Relaxed structures: P42/mnm MgSb2O6(001) on Pm-3m BaSnO3(100)

4 cells of MgSb2O6(001) on 5 of BaSnO3(100), with [010] along [012]; the film is strained by −0.9% and −0.9% in the plane and +0.7% along its normal. The learned potential PET-MAD placed the film on the substrate, for up to three pairs of terminations. DFT then relaxed up to 6 Å on each side of the interface, with the rest of the substrate held and the rest of the film rigid, and the same atoms of each slab alone.

The interface (25 Ba, 16 Mg, 171 O, 32 Sb and 25 Sn atoms), relaxed in r2SCAN+rVV10:
269
Lattice="4.1233 8.2465 0 -8.2465 4.1233 0 0 0 51.84" pbc="T T F"
O -2.065 2.06 6.799
O -6.188 6.183 6.799
O -2.065 6.183 6.799
O 2.059 6.183 6.799
O -2.065 10.307 6.799
Ba -8.245 4.122 6.923
Ba -4.122 4.122 6.923
Ba 0.001 4.122 6.923
Ba -4.122 8.245 6.923
Ba 0.001 8.245 6.923
Sn -2.063 2.059 8.838
Sn -6.186 6.183 8.838
Sn -2.063 6.183 8.838
Sn 2.061 6.183 8.838
Sn -2.063 10.306 8.838
O 0 2.06 8.859
O -6.184 4.122 8.86
O -2.061 4.122 8.86
O -4.123 6.183 8.859
O 0 6.183 8.859
O -6.184 8.245 8.86
O -2.061 8.245 8.86
O 2.062 8.245 8.86
O -4.123 10.307 8.859
O 0 10.307 8.859
O -2.063 2.062 10.909
Ba -4.126 4.12 10.938
Ba -0.003 4.12 10.938
O -6.186 6.185 10.909
O -2.063 6.185 10.909
O 2.061 6.185 10.909
Ba -4.126 8.244 10.938
Ba -0.002 8.244 10.938
Ba 4.121 8.244 10.938
O -2.063 10.309 10.909
O -4.123 2.062 12.972
Sn -2.062 2.062 12.972
O 0 2.062 12.972
O -6.185 4.123 12.972
O -2.062 4.123 12.972
O 2.062 4.123 12.972
Sn -6.185 6.185 12.972
O -4.123 6.185 12.972
Sn -2.062 6.185 12.972
O 0 6.185 12.972
Sn 2.062 6.185 12.972
O -2.062 8.247 12.972
O 2.062 8.246 12.972
O -4.123 10.308 12.972
Sn -2.062 10.308 12.972
Ba 0 0 15.034
O -2.062 2.062 15.034
Ba -4.123 4.123 15.034
Ba 0 4.123 15.034
O -6.185 6.185 15.034
O -2.062 6.185 15.034
O 2.062 6.185 15.034
Ba -4.123 8.246 15.034
Ba 0 8.246 15.034
O -2.062 10.308 15.034
O -4.123 2.062 17.095
Sn -2.062 2.062 17.095
O 0 2.062 17.095
O -6.185 4.123 17.095
O -2.062 4.123 17.095
O 2.062 4.123 17.095
Sn -6.185 6.185 17.095
O -4.123 6.185 17.095
Sn -2.062 6.185 17.095
O 0 6.185 17.095
Sn 2.062 6.185 17.095
O -2.062 8.247 17.095
O 2.062 8.246 17.095
O -4.123 10.308 17.095
Sn -2.062 10.308 17.095
Ba 0 0 19.157
O -2.062 2.062 19.157
Ba -4.123 4.123 19.157
Ba 0 4.123 19.157
O -6.185 6.185 19.157
O -2.062 6.185 19.157
O 2.062 6.185 19.157
Ba -4.123 8.246 19.157
Ba 0 8.246 19.157
O -2.062 10.308 19.157
O -2.055 8.243 21.129
O -4.125 2.095 21.225
Sn -2.057 2.066 21.23
O -0.02 2.063 21.213
O -4.116 6.136 21.155
Sn -6.184 6.184 21.218
Sn -2.062 6.173 21.203
O 0.006 6.174 21.214
Sn 2.082 6.216 21.216
O -6.148 8.281 21.204
O 2.04 8.271 21.156
O -4.113 10.334 21.249
Sn -2.081 10.277 21.234
O -6.197 4.08 21.257
O -2.03 4.107 21.297
Ba -0.054 8.242 23.104
Ba -4.17 4.146 23.196
O -6.217 6.226 23.221
O -2.138 6.354 23.222
Ba 0.229 4.124 23.3
Ba -8.16 4.194 23.289
O 2.07 6.328 23.271
Ba -4.254 8.139 23.346
O -2.104 1.85 23.395
O -2.004 10.033 23.383
O -1.833 4.075 24.883
O 0.022 6.485 24.927
O -6.144 3.905 25.031
O -3.994 6.042 25.136
O -4.306 10.192 25.072
Sn -1.934 6.035 25.22
Sn -2.133 2.22 25.41
Sn 1.976 6.546 25.359
Sn -2.392 10.235 25.419
O 1.817 4.5 25.732
O -2.108 8.08 25.715
O 2.52 8.553 25.745
O -4.122 2.413 25.864
O 0.673 1.843 26.119
Sn -5.629 5.551 26.072
O -1.561 5.894 27.216
O -1.47 2.5 27.349
O 1.633 6.517 27.415
O -2.251 9.705 27.491
O -3.711 11.565 27.468
Sb -0.281 0.912 27.571
O -4.918 4.435 27.621
O -5.437 7.024 27.56
Sb 1.982 4.623 27.656
Sb -1.699 7.753 27.733
O 0.108 8.853 27.698
Sb -4.455 2.54 27.84
Mg -1.297 3.966 29.022
O -3.218 7.039 29.027
O 0.696 4.445 29.116
O -7.277 5.532 29.123
Mg -5.137 5.899 29.14
Mg 1.098 7.786 29.069
Mg -3.373 10.422 29.084
O -3.135 3.183 29.182
O 2.764 8.734 29.207
O -5.09 9.336 29.163
O -0.797 7.376 29.425
O -1.404 10.761 29.469
Sb -0.143 0.919 30.719
O -0.81 2.767 30.749
Sb 1.965 4.917 30.742
O -1.664 5.156 30.732
O -5.659 7.188 30.745
Sb -4.223 2.895 30.849
O -4.781 4.803 30.794
O 1.405 6.787 30.784
Sb -2.2 7.08 30.753
O -2.798 8.956 30.805
O 0.527 9.287 30.82
O -3.691 11.402 30.799
O 0.713 4.556 32.216
O -7.146 5.415 32.221
O 2.78 8.72 32.242
O -5.076 9.464 32.245
O -3.014 3.336 32.308
Sb -1.162 3.97 32.273
Sb -5.274 6.01 32.291
O -3.415 6.659 32.253
O -0.94 7.398 32.254
Sb 0.919 8.063 32.28
Sb -3.222 10.149 32.285
O -1.365 10.811 32.306
Mg -0.122 0.863 33.842
O -0.753 2.771 33.843
Mg -4.245 2.925 33.842
O -4.877 4.833 33.843
Mg 1.939 4.987 33.842
O -1.552 5.139 33.843
O 1.308 6.895 33.843
Mg -2.184 7.048 33.842
O -5.676 7.201 33.843
O -2.815 8.956 33.843
O 0.509 9.263 33.843
O -3.614 11.324 33.843
O -3.025 3.334 35.438
Sb -1.153 3.956 35.398
O 0.718 4.581 35.439
O -7.149 5.396 35.438
Sb -5.276 6.018 35.398
O -3.406 6.643 35.439
O -0.964 7.457 35.438
Sb 0.909 8.079 35.398
O 2.779 8.704 35.439
O -5.087 9.519 35.438
Sb -3.214 10.141 35.398
O -1.344 10.766 35.439
Sb -0.122 0.863 36.945
O -0.747 2.734 36.904
Sb -4.245 2.925 36.945
O -4.87 4.795 36.904
Sb 1.94 4.987 36.945
O -1.561 5.177 36.904
O 1.315 6.857 36.904
Sb -2.184 7.048 36.945
O -5.685 7.239 36.904
O -2.808 8.919 36.904
O 0.5 9.3 36.904
O -3.623 11.362 36.904
O -3.063 3.326 38.501
Mg -1.153 3.956 38.501
O 0.756 4.588 38.5
O -7.186 5.388 38.501
Mg -5.277 6.018 38.501
O -3.368 6.65 38.5
O -1.001 7.45 38.501
Mg 0.908 8.079 38.501
O 2.817 8.711 38.5
O -5.125 9.511 38.501
Mg -3.215 10.141 38.501
O -1.306 10.773 38.5
Sb -0.123 0.863 40.072
O -0.748 2.731 40.072
Sb -4.246 2.924 40.072
O -4.872 4.792 40.072
Sb 1.939 4.986 40.072
O -1.556 5.181 40.072
O 1.313 6.854 40.072
Sb -2.184 7.048 40.072
O -5.68 7.243 40.072
O -2.81 8.915 40.072
O 0.505 9.304 40.072
O -3.618 11.366 40.072
O -3.026 3.334 41.584
Sb -1.153 3.955 41.552
O 0.718 4.578 41.585
O -7.15 5.395 41.584
Sb -5.276 6.016 41.552
O -3.405 6.639 41.585
O -0.965 7.457 41.584
Sb 0.909 8.078 41.552
O 2.78 8.701 41.585
O -5.088 9.519 41.584
Sb -3.215 10.14 41.552
O -1.343 10.763 41.585
O -0.749 2.736 43.092
O -4.872 4.797 43.092
O -1.56 5.174 43.092
O 1.313 6.859 43.092
O -5.683 7.235 43.092
O -2.81 8.921 43.092
O 0.502 9.297 43.092
O -3.621 11.359 43.092
Mg -0.125 0.862 43.39
Mg -4.249 2.924 43.39
Mg 1.936 4.985 43.39
Mg -2.187 7.047 43.39
Sb -1.156 3.955 44.574
Sb -5.28 6.017 44.574
Sb 0.905 8.078 44.574
Sb -3.218 10.14 44.574
O -2.87 3.383 45.013
O 0.558 4.524 45.015
O -6.993 5.445 45.013
O -3.566 6.585 45.015
O -0.808 7.506 45.013
O 2.619 8.647 45.015
O -4.931 9.568 45.013
O -1.504 10.709 45.015

The strained slab of P42/mnm MgSb2O6(001) alone (16 Mg, 96 O and 32 Sb atoms), relaxed in r2SCAN+rVV10:
144
Lattice="4.1233 8.2465 0 -8.2465 4.1233 0 0 0 30.72" pbc="T T F"
O -0.689 2.565 6.518
O -4.812 4.627 6.519
O -1.616 5.343 6.518
O 1.373 6.688 6.519
O -5.739 7.404 6.518
O -2.751 8.75 6.518
O 0.446 9.466 6.518
O -3.677 11.528 6.518
Sb -0.121 0.862 6.965
Sb -4.245 2.923 6.965
Sb 1.94 4.985 6.965
Sb -2.183 7.046 6.964
Mg -1.152 3.954 8.16
Mg -5.275 6.016 8.161
Mg 0.909 8.078 8.16
Mg -3.214 10.139 8.16
O -3.029 3.327 8.441
O 0.725 4.58 8.441
O -7.152 5.389 8.441
O -3.398 6.642 8.441
O -0.967 7.45 8.441
O 2.787 8.703 8.441
O -5.091 9.512 8.441
O -1.337 10.765 8.441
Sb -0.121 0.862 9.989
O -0.743 2.73 9.957
Sb -4.244 2.923 9.989
O -4.865 4.792 9.957
Sb 1.941 4.985 9.989
O -1.561 5.178 9.957
O 1.32 6.854 9.957
Sb -2.183 7.046 9.989
O -5.684 7.24 9.957
O -2.804 8.915 9.957
O 0.501 9.301 9.957
O -3.623 11.362 9.957
O -3.016 3.33 11.459
Sb -1.152 3.954 11.464
O 0.713 4.578 11.459
O -7.139 5.391 11.459
Sb -5.275 6.016 11.464
O -3.41 6.64 11.459
O -0.954 7.453 11.459
Sb 0.91 8.077 11.464
O 2.775 8.701 11.459
O -5.077 9.515 11.459
Sb -3.213 10.139 11.464
O -1.349 10.763 11.459
Mg -0.121 0.862 13.031
O -0.752 2.77 13.031
Mg -4.244 2.923 13.031
O -4.875 4.832 13.031
Mg 1.941 4.985 13.031
O -1.551 5.138 13.032
O 1.31 6.893 13.031
Mg -2.182 7.047 13.031
O -5.674 7.2 13.032
O -2.813 8.955 13.031
O 0.511 9.261 13.032
O -3.612 11.323 13.032
O -3.024 3.333 14.627
Sb -1.151 3.955 14.587
O 0.72 4.58 14.628
O -7.147 5.394 14.627
Sb -5.274 6.016 14.587
O -3.404 6.641 14.628
O -0.962 7.456 14.627
Sb 0.911 8.078 14.587
O 2.781 8.703 14.628
O -5.085 9.518 14.627
Sb -3.213 10.14 14.587
O -1.342 10.765 14.628
Sb -0.12 0.862 16.134
O -0.745 2.732 16.093
Sb -4.244 2.924 16.134
O -4.869 4.794 16.093
Sb 1.941 4.985 16.134
O -1.56 5.176 16.093
O 1.316 6.856 16.093
Sb -2.182 7.047 16.134
O -5.683 7.237 16.093
O -2.807 8.917 16.093
O 0.502 9.299 16.093
O -3.621 11.36 16.093
O -3.061 3.325 17.689
Mg -1.152 3.955 17.69
O 0.757 4.587 17.689
O -7.184 5.387 17.689
Mg -5.275 6.016 17.69
O -3.366 6.648 17.689
O -0.999 7.448 17.689
Mg 0.91 8.078 17.69
O 2.819 8.71 17.689
O -5.123 9.51 17.689
Mg -3.213 10.14 17.69
O -1.304 10.772 17.689
Sb -0.121 0.861 19.262
O -0.747 2.729 19.261
Sb -4.244 2.923 19.262
O -4.87 4.791 19.261
Sb 1.941 4.985 19.262
O -1.555 5.179 19.261
O 1.315 6.852 19.261
Sb -2.182 7.046 19.262
O -5.678 7.241 19.261
O -2.808 8.914 19.261
O 0.507 9.303 19.261
O -3.616 11.364 19.261
Sb -1.151 3.954 20.741
Sb -5.275 6.015 20.741
Sb 0.91 8.077 20.741
Sb -3.213 10.138 20.741
O -3.025 3.332 20.774
O 0.72 4.577 20.774
O -7.148 5.394 20.774
O -3.403 6.638 20.774
O -0.963 7.456 20.774
O 2.782 8.7 20.774
O -5.086 9.517 20.774
O -1.341 10.761 20.774
O -0.747 2.734 22.281
O -4.87 4.796 22.281
O -1.558 5.172 22.281
O 1.315 6.857 22.281
O -5.681 7.234 22.281
O -2.809 8.919 22.281
O 0.504 9.296 22.281
O -3.62 11.357 22.281
Mg -0.124 0.861 22.579
Mg -4.247 2.922 22.579
Mg 1.938 4.984 22.579
Mg -2.185 7.046 22.579
Sb -1.155 3.954 23.763
Sb -5.278 6.015 23.763
Sb 0.907 8.077 23.763
Sb -3.216 10.139 23.763
O -2.868 3.382 24.202
O 0.559 4.522 24.204
O -6.991 5.443 24.202
O -3.564 6.584 24.204
O -0.806 7.505 24.202
O 2.621 8.646 24.204
O -4.93 9.567 24.202
O -1.502 10.707 24.204

The interface (25 Ba, 16 Mg, 171 O, 32 Sb and 25 Sn atoms), relaxed in r2SCAN+rVV10:
269
Lattice="4.1233 8.2465 0 -8.2465 4.1233 0 0 0 51.84" pbc="T T F"
Sn -2.063 2.06 6.536
O -0.001 2.059 6.518
O -6.182 4.122 6.518
O -2.059 4.122 6.518
Sn -6.187 6.184 6.536
O -4.124 6.182 6.518
Sn -2.063 6.184 6.536
O -0.001 6.182 6.518
Sn 2.06 6.184 6.536
O -6.182 8.245 6.518
O -2.059 8.245 6.518
O 2.064 8.245 6.518
O -4.124 10.306 6.518
Sn -2.063 10.307 6.536
O -0.001 10.306 6.518
Ba -4.125 4.12 8.509
Ba -0.002 4.12 8.509
Ba -4.125 8.243 8.509
Ba -0.002 8.243 8.509
Ba 4.122 8.243 8.509
O -2.062 2.061 8.562
O -6.185 6.184 8.562
O -2.062 6.184 8.562
O 2.062 6.184 8.562
O -2.062 10.307 8.562
O -4.123 2.061 10.618
Sn -2.061 2.06 10.624
O 0.001 2.061 10.618
O -6.183 4.122 10.619
O -2.059 4.122 10.619
Sn -6.184 6.183 10.624
O -4.123 6.184 10.618
Sn -2.061 6.183 10.624
O 0.001 6.184 10.618
Sn 2.062 6.183 10.624
O -6.183 8.245 10.619
O -2.059 8.245 10.619
O 2.064 8.245 10.619
O -4.122 10.308 10.618
Sn -2.061 10.306 10.624
Ba 0 0 12.679
O -2.062 2.062 12.679
Ba -4.123 4.123 12.679
Ba 0 4.123 12.679
O -6.185 6.185 12.679
O -2.062 6.185 12.679
O 2.062 6.185 12.679
Ba -4.123 8.246 12.679
Ba 0 8.246 12.679
O -2.062 10.308 12.679
O -4.123 2.062 14.741
Sn -2.062 2.062 14.741
O 0 2.062 14.741
O -6.185 4.123 14.741
O -2.062 4.123 14.741
O 2.062 4.123 14.741
Sn -6.185 6.185 14.741
O -4.123 6.185 14.741
Sn -2.062 6.185 14.741
O 0 6.185 14.741
Sn 2.062 6.185 14.741
O -2.062 8.247 14.741
O 2.062 8.246 14.741
O -4.123 10.308 14.741
Sn -2.062 10.308 14.741
Ba 0 0 16.802
O -2.062 2.062 16.802
Ba -4.123 4.123 16.802
Ba 0 4.123 16.802
O -6.185 6.185 16.802
O -2.062 6.185 16.802
O 2.062 6.185 16.802
Ba -4.123 8.246 16.802
Ba 0 8.246 16.802
O -2.062 10.308 16.802
O -4.123 2.062 18.864
Sn -2.062 2.062 18.864
O 0 2.062 18.864
O -6.185 4.123 18.864
O -2.062 4.123 18.864
O 2.062 4.123 18.864
Sn -6.185 6.185 18.864
O -4.123 6.185 18.864
Sn -2.062 6.185 18.864
O 0 6.185 18.864
Sn 2.062 6.185 18.864
O -2.062 8.247 18.864
O 2.062 8.246 18.864
O -4.123 10.308 18.864
Sn -2.062 10.308 18.864
O -1.998 2.122 20.93
Ba -4.13 4.082 20.922
Ba -0.003 4.12 20.942
O 2.002 6.124 20.924
O -6.131 6.182 20.914
O -2.116 6.2 20.918
Ba 4.115 8.25 20.927
Ba -4.108 8.29 20.926
Ba 0.006 8.253 20.927
O -2.064 10.306 20.932
O 2.054 8.25 22.805
O -4.097 10.328 22.836
O -0.029 10.281 22.824
Sn -2.099 6.148 22.941
Sn -6.135 6.221 22.935
Sn -2.098 2.085 23.006
O -2.105 4.154 22.99
Sn 2.082 6.172 22.981
O -6.132 8.214 22.998
Sn -2.057 10.326 23.021
O 0.065 2.108 23.086
O -6.181 4.223 23.078
O -0.06 6.153 23.069
O -2.076 8.155 23.128
O -4.116 6.188 23.271
Ba -0.141 0.07 24.901
O 2.174 6.298 24.943
Ba 0.076 8.178 24.934
O -2.191 1.91 24.971
O -2.073 10.354 24.99
Ba 0.1 4.081 25.24
Ba -4.04 8.518 25.305
Ba -4.204 4.006 25.351
O -1.981 5.515 25.873
O -6.094 6.674 25.866
O 0.88 7.618 27.448
O -0.128 0.651 27.474
O -4.395 2.64 27.617
O 1.893 4.65 27.606
O -3.281 9.68 27.621
O -1.138 3.627 27.671
O -5.044 5.221 27.798
Sb -1.819 5.42 27.849
Sb -5.884 6.929 27.831
O -2.291 7.259 27.809
Sb 0.295 9.219 28.182
Sb -3.744 11.377 28.174
Mg -0.784 2.356 29.221
Mg 1.445 5.905 29.178
O 1.178 2.544 29.417
Mg -4.739 4.098 29.382
O -0.52 5.689 29.418
O -4.697 7.549 29.42
Mg -2.843 8.287 29.373
O -2.546 1.414 29.548
O -2.897 4.827 29.452
O -6.665 3.488 29.616
O 3.215 6.87 29.553
O -0.897 8.902 29.645
O -1.082 3.328 31.023
O 1.76 4.944 31.009
Sb -1.696 5.214 30.979
O -5.22 5.328 31.05
Sb -5.848 7.19 30.973
O -0.303 0.848 31.074
O -4.356 2.905 31.07
O -2.356 7.066 31.052
O 0.984 7.429 31.077
Sb 0.363 9.276 31.149
O -3.213 9.494 31.063
Sb -3.804 11.371 31.142
Sb -0.669 2.1 32.55
O 1.19 2.704 32.502
O -2.92 4.781 32.499
O -0.5 5.573 32.512
Sb 1.359 6.177 32.546
O -4.639 7.623 32.5
O -2.537 1.481 32.583
O -6.656 3.505 32.568
Sb -4.78 4.15 32.563
O 3.225 6.795 32.581
Sb -2.779 8.252 32.562
O -0.907 8.897 32.576
O -0.288 0.894 34.12
O -4.411 2.955 34.12
O -1.087 3.262 34.121
O 1.774 5.017 34.12
Mg -1.718 5.171 34.12
O -5.21 5.323 34.121
O -2.349 7.079 34.12
Mg -5.841 7.232 34.12
O 0.975 7.385 34.121
Mg 0.344 9.294 34.12
O -3.148 9.447 34.121
Mg -3.78 11.355 34.12
O -2.559 1.457 35.716
Sb -0.687 2.079 35.676
O 1.184 2.703 35.717
O -6.683 3.518 35.716
Sb -4.81 4.14 35.676
O -2.94 4.765 35.717
O -0.498 5.58 35.716
Sb 1.375 6.202 35.676
O 3.245 6.827 35.717
O -4.621 7.642 35.716
Sb -2.749 8.263 35.676
O -0.878 8.888 35.717
O -0.281 0.856 37.182
O -4.404 2.918 37.182
O -1.096 3.299 37.182
O 1.781 4.98 37.182
Sb -1.718 5.171 37.223
O -5.219 5.361 37.182
O -2.343 7.041 37.182
Sb -5.841 7.232 37.223
O 0.966 7.423 37.182
Sb 0.344 9.294 37.223
O -3.157 9.484 37.182
Sb -3.78 11.356 37.223
O -2.597 1.449 38.779
Mg -0.688 2.079 38.779
O 1.222 2.711 38.778
O -6.72 3.511 38.779
Mg -4.811 4.14 38.779
O -2.902 4.772 38.778
O -0.535 5.572 38.779
Mg 1.374 6.202 38.779
O 3.283 6.834 38.778
O -4.659 7.634 38.779
Mg -2.749 8.264 38.779
O -0.84 8.896 38.778
O -0.282 0.853 40.35
O -4.406 2.915 40.35
O -1.091 3.303 40.35
O 1.779 4.976 40.35
Sb -1.718 5.17 40.35
O -5.214 5.365 40.35
O -2.344 7.038 40.35
Sb -5.842 7.232 40.35
O 0.971 7.427 40.35
Sb 0.343 9.293 40.35
O -3.152 9.488 40.35
Sb -3.78 11.355 40.35
Sb -0.687 2.077 41.83
Sb -4.811 4.139 41.83
Sb 1.375 6.201 41.83
Sb -2.749 8.262 41.83
O -2.561 1.456 41.862
O 1.184 2.7 41.863
O -6.684 3.518 41.862
O -2.939 4.762 41.863
O -0.499 5.58 41.862
O 3.246 6.824 41.863
O -4.622 7.641 41.862
O -0.877 8.885 41.863
O -0.283 0.858 43.37
O -4.406 2.92 43.37
O -1.094 3.296 43.37
O 1.779 4.981 43.37
O -5.217 5.358 43.37
O -2.345 7.043 43.37
O 0.968 7.419 43.37
O -3.156 9.481 43.37
Mg -1.721 5.17 43.668
Mg -5.844 7.231 43.668
Mg 0.341 9.293 43.668
Mg -3.783 11.354 43.668
Sb -0.691 2.078 44.852
Sb -4.814 4.139 44.852
Sb 1.371 6.201 44.852
Sb -2.752 8.262 44.852
O -2.404 1.506 45.291
O 1.023 2.646 45.293
O -6.527 3.567 45.291
O -3.1 4.708 45.293
O -0.342 5.629 45.291
O 3.085 6.77 45.293
O -4.466 7.691 45.291
O -1.038 8.831 45.293
